Relaxed structures: Pt(111) on Zr-ended CaZrO3(010) (orthorhombic perovskite structure)

The metal film is strained to fit the substrate, and the learned potential PET-MAD placed it. DFT then relaxed the substrate's upper half and the film's two nearest planes, with the rest of the film rigid.

The substrate's slab alone (24 Ca, 72 O and 24 Zr atoms), relaxed in r2SCAN+rVV10:
120
Lattice="5.5648 0 0 0 17.2659 0 0 0 34.3111" pbc="T T F"
O 3.323 2.582 5.5
O 5.023 5.46 5.5
O 3.323 8.337 5.5
O 5.023 11.215 5.5
O 3.323 14.093 5.5
O 5.023 16.97 5.5
Ca 2.917 0.357 5.663
Ca 5.43 3.235 5.663
Ca 2.917 6.112 5.663
Ca 5.43 8.99 5.663
Ca 2.917 11.867 5.663
Ca 5.43 14.745 5.663
O 1.04 1.773 7.01
O 1.742 4.651 7.01
O 1.04 7.528 7.01
O 1.742 10.406 7.01
O 1.04 13.284 7.01
O 1.742 16.161 7.01
Zr 0.019 0.017 7.43
Zr 2.763 2.894 7.43
Zr 0.019 5.772 7.43
Zr 2.763 8.65 7.43
Zr 0.019 11.527 7.43
Zr 2.763 14.405 7.43
O 3.821 1.076 7.862
O 4.525 3.954 7.862
O 3.821 6.832 7.862
O 4.525 9.709 7.862
O 3.821 12.587 7.862
O 4.525 15.465 7.862
O 0.599 0.243 9.471
Ca 5.496 2.574 9.476
O 2.183 3.121 9.471
Ca 2.85 5.451 9.476
O 0.599 5.999 9.471
Ca 5.496 8.329 9.476
O 2.183 8.876 9.471
Ca 2.85 11.207 9.476
O 0.599 11.754 9.471
Ca 5.496 14.084 9.476
O 2.183 14.632 9.471
Ca 2.85 16.962 9.476
O 3.879 1.15 11
O 4.468 4.028 11
O 3.879 6.906 11
O 4.468 9.783 11
O 3.879 12.661 11
O 4.468 15.539 11
Zr 2.779 2.876 11.458
Zr 0.003 5.753 11.459
Zr 2.779 8.631 11.458
Zr 0.003 11.509 11.459
Zr 2.779 14.386 11.458
Zr 0.003 17.264 11.459
O 1.095 1.729 11.929
O 1.687 4.607 11.929
O 1.095 7.484 11.929
O 1.687 10.362 11.929
O 1.095 13.24 11.929
O 1.687 16.117 11.929
Ca 2.706 0.3 13.466
O 3.387 2.635 13.466
Ca 0.076 3.178 13.466
O 4.96 5.513 13.466
Ca 2.706 6.056 13.466
O 3.387 8.391 13.466
Ca 0.076 8.933 13.466
O 4.96 11.268 13.466
Ca 2.706 11.811 13.466
O 3.387 14.146 13.466
Ca 0.076 14.688 13.466
O 4.96 17.024 13.466
O 1.128 1.696 14.967
O 1.654 4.574 14.967
O 1.128 7.452 14.967
O 1.654 10.329 14.967
O 1.128 13.207 14.967
O 1.654 16.084 14.967
Zr 5.562 0.015 15.444
Zr 2.785 2.892 15.444
Zr 5.562 5.77 15.444
Zr 2.785 8.648 15.444
Zr 5.562 11.525 15.444
Zr 2.785 14.403 15.444
O 3.899 1.172 15.947
O 4.448 4.049 15.948
O 3.899 6.927 15.947
O 4.448 9.805 15.948
O 3.899 12.682 15.947
O 4.448 15.56 15.948
O 0.634 0.221 17.46
O 2.148 3.099 17.46
O 0.634 5.977 17.46
O 2.148 8.854 17.46
O 0.634 11.732 17.46
O 2.148 14.61 17.46
Ca 5.408 2.624 17.583
Ca 2.939 5.502 17.583
Ca 5.408 8.379 17.583
Ca 2.939 11.257 17.583
Ca 5.408 14.135 17.583
Ca 2.939 17.012 17.583
O 3.983 1.303 19.013
O 4.364 4.181 19.013
O 3.983 7.059 19.013
O 4.364 9.936 19.013
O 3.983 12.814 19.013
O 4.364 15.692 19.013
Zr 2.654 2.866 19.369
Zr 0.129 5.743 19.369
Zr 2.654 8.621 19.369
Zr 0.129 11.498 19.369
Zr 2.654 14.376 19.369
Zr 0.129 17.254 19.369
O 1.073 1.756 19.832
O 1.71 4.634 19.832
O 1.073 7.511 19.832
O 1.71 10.389 19.832
O 1.073 13.267 19.832
O 1.71 16.145 19.832

The strained film alone (56 Pt atoms), relaxed in r2SCAN+rVV10:
56
Lattice="5.5648 0 0 0 17.2659 0 0 0 34.3111" pbc="T T F"
Pt 0.691 0.072 22.188
Pt 3.474 0.072 22.188
Pt 2.281 2.539 22.188
Pt 5.064 2.539 22.188
Pt 1.089 5.005 22.188
Pt 3.871 5.005 22.188
Pt 2.679 7.472 22.188
Pt 5.461 7.472 22.188
Pt 1.486 9.938 22.188
Pt 4.269 9.938 22.188
Pt 0.294 12.405 22.188
Pt 3.076 12.405 22.188
Pt 1.884 14.871 22.188
Pt 4.666 14.871 22.188
Pt 2.052 0.929 24.412
Pt 4.834 0.929 24.412
Pt 0.859 3.396 24.412
Pt 3.642 3.396 24.412
Pt 2.449 5.862 24.412
Pt 5.232 5.862 24.412
Pt 1.257 8.329 24.412
Pt 4.039 8.329 24.412
Pt 0.064 10.796 24.412
Pt 2.847 10.796 24.412
Pt 1.654 13.262 24.412
Pt 4.437 13.262 24.412
Pt 0.462 15.729 24.412
Pt 3.244 15.729 24.412
Pt 0.651 1.782 26.598
Pt 3.434 1.782 26.598
Pt 2.241 4.249 26.598
Pt 5.024 4.249 26.598
Pt 1.049 6.715 26.598
Pt 3.831 6.715 26.598
Pt 2.639 9.182 26.598
Pt 5.421 9.182 26.598
Pt 1.446 11.648 26.598
Pt 4.229 11.648 26.598
Pt 0.254 14.115 26.598
Pt 3.036 14.115 26.598
Pt 1.844 16.581 26.598
Pt 4.626 16.581 26.598
Pt 0.519 0.138 28.864
Pt 3.301 0.138 28.864
Pt 2.109 2.604 28.864
Pt 4.891 2.604 28.864
Pt 0.916 5.071 28.864
Pt 3.699 5.071 28.864
Pt 2.506 7.537 28.864
Pt 5.288 7.537 28.864
Pt 1.314 10.004 28.864
Pt 4.096 10.004 28.864
Pt 0.121 12.47 28.864
Pt 2.904 12.47 28.864
Pt 1.711 14.937 28.864
Pt 4.494 14.937 28.864
